Relaxed structures: AlAs0.375Sb0.625/Hg0.3125Zn0.6875Se0.3125Te0.6875 on ZnTe(110)

Each layer is strained to the substrate's lattice, and an alloy is one quasirandom cell.

Bulk Hg0.3125Zn0.6875Se0.3125Te0.6875, strained in its (110) plane (5 Hg, 5 Se, 11 Te and 11 Zn atoms), relaxed in r2SCAN+rVV10:
32
Lattice="8.6083 0 0 0 12.174 0 0 0 8.6118" pbc="T T T"
Te 6.353 4.425 1.031
Zn 4.383 6.176 1.004
Te 2.277 4.56 1.136
Hg 8.564 6.076 1.149
Se 6.308 10.557 1.062
Se 2.271 10.683 1.139
Zn 4.329 12.006 1.119
Hg 8.546 12.085 1.086
Zn 2.243 9.276 3.135
Te 4.339 1.416 3.221
Zn 2.227 2.991 3.245
Zn 6.394 3.032 3.235
Te 4.345 7.672 3.231
Te 8.601 7.947 3.201
Zn 6.394 9.342 3.242
Te 8.588 1.578 3.337
Te 2.26 4.611 5.31
Hg 8.55 6.146 5.32
Te 2.156 10.785 5.29
Te 6.33 4.475 5.413
Se 6.435 10.642 5.401
Zn 4.441 12.086 5.365
Zn 8.458 12.134 5.44
Zn 4.344 6.217 5.481
Se 8.476 1.401 7.44
Hg 2.111 2.883 7.5
Zn 6.516 2.875 7.51
Hg 2.278 9.145 7.539
Zn 6.306 9.248 7.529
Te 4.417 1.299 7.563
Se 4.453 7.576 7.55
Te 8.471 7.789 7.564

A superlattice of the two layers (32 Al, 12 As, 10 Hg, 20 Sb, 10 Se, 22 Te and 22 Zn atoms), relaxed in r2SCAN:
128
Lattice="8.6083 0 0 0 12.174 0 0 0 33.9622" pbc="T T T"
Al 4.266 6.054 0.929
Sb 6.443 10.726 0.997
Al 8.538 0.205 1.083
Sb 6.463 4.501 1.054
Al 0.064 5.998 1.11
As 2.172 4.682 1.226
Al 4.36 0.163 1.257
Sb 2.143 10.912 1.256
As 0.022 1.685 3.115
Sb 4.274 7.641 3.071
Al 6.463 9.15 3.116
As 4.283 1.701 3.202
Al 2.156 3.127 3.195
Sb 0.034 7.643 3.173
Al 6.457 3.036 3.276
Al 2.151 9.258 3.312
Al 0.113 0.108 5.074
Al 4.19 0.106 5.127
As 2.152 4.604 5.226
As 6.455 4.614 5.203
Al 0.005 5.965 5.214
Al 4.297 5.974 5.157
As 2.152 10.81 5.235
Sb 6.456 10.806 5.18
Sb 0.032 1.667 7.247
Al 6.453 3.177 7.206
Sb 4.265 7.655 7.249
Al 2.152 9.321 7.233
Sb 4.272 1.663 7.287
Al 2.155 3.27 7.324
Sb 0.037 7.662 7.273
Al 6.454 9.208 7.319
As 2.153 4.601 9.437
Sb 6.457 4.621 9.443
Al 0.128 6.067 9.396
Al 4.179 6.075 9.406
Al 0.002 0.219 9.489
Al 4.302 0.217 9.522
Sb 2.152 10.807 9.475
Sb 6.456 10.8 9.472
As 0.032 1.689 11.495
As 4.272 1.707 11.511
Al 2.151 3.131 11.494
Sb 0.046 7.632 11.51
Sb 4.262 7.644 11.537
Al 6.462 9.135 11.548
Al 6.457 3.036 11.61
Al 2.151 9.268 11.658
Al 0.105 0.088 13.411
Al 4.198 0.122 13.423
As 2.163 4.611 13.545
As 6.445 4.603 13.579
Al 4.305 5.99 13.605
Al 8.607 5.973 13.568
As 2.168 10.829 13.584
Sb 6.439 10.815 13.602
Sb 0.019 1.693 15.506
Sb 0.011 7.824 15.486
Al 6.394 3.118 15.552
Al 2.218 3.152 15.553
Al 2.211 9.322 15.603
Sb 4.288 1.518 15.657
Sb 4.276 7.63 15.719
Al 6.39 9.24 15.771
Hg 8.581 0.056 17.65
Hg 0.003 6.219 17.641
Se 2.255 10.558 17.723
Zn 4.304 12.019 17.674
Te 6.369 4.488 17.829
Se 6.341 10.551 17.849
Te 2.227 4.464 17.86
Zn 4.281 6.153 17.863
Zn 2.21 9.184 19.821
Te 4.334 1.282 19.912
Zn 6.402 2.894 19.931
Te 8.588 7.835 19.931
Zn 2.207 2.832 19.957
Zn 6.398 9.246 20.012
Te 8.576 1.432 20.121
Te 4.321 7.615 20.071
Te 2.265 4.495 22.005
Hg 8.546 6.021 22.049
Te 2.149 10.698 21.988
Te 6.319 4.354 22.124
Zn 4.438 11.999 22.097
Se 6.427 10.541 22.168
Zn 8.45 12.024 22.239
Zn 4.34 6.104 22.266
Se 8.476 1.304 24.222
Hg 2.107 2.8 24.222
Zn 6.512 2.783 24.246
Hg 2.262 9.043 24.232
Te 4.413 1.206 24.301
Se 4.439 7.463 24.324
Te 8.468 7.659 24.303
Zn 6.305 9.128 24.276
Te 6.358 4.318 26.39
Zn 4.371 6.059 26.377
Se 6.315 10.457 26.404
Te 2.275 4.432 26.512
Hg 8.575 5.974 26.533
Se 2.273 10.569 26.469
Zn 4.329 11.898 26.465
Hg 8.561 11.989 26.485
Zn 2.254 9.186 28.48
Te 4.346 1.271 28.6
Zn 2.239 2.848 28.62
Zn 6.397 2.89 28.574
Te 4.348 7.573 28.584
Te 0 7.855 28.578
Zn 6.395 9.245 28.574
Te 8.592 1.448 28.76
Te 6.35 4.363 30.736
Te 2.27 4.458 30.682
Hg 8.58 6.009 30.651
Se 6.446 10.529 30.745
Te 2.158 10.637 30.674
Zn 4.337 6.066 30.783
Zn 4.427 11.964 30.782
Zn 8.485 12.01 30.886
Te 4.388 1.394 32.889
Se 8.532 1.38 32.894
Se 4.39 7.453 32.855
Zn 6.341 9.135 32.866
Zn 6.559 2.919 32.957
Te 8.534 7.58 32.975
Hg 2.265 9.222 33.116
Hg 2.104 3.109 33.158
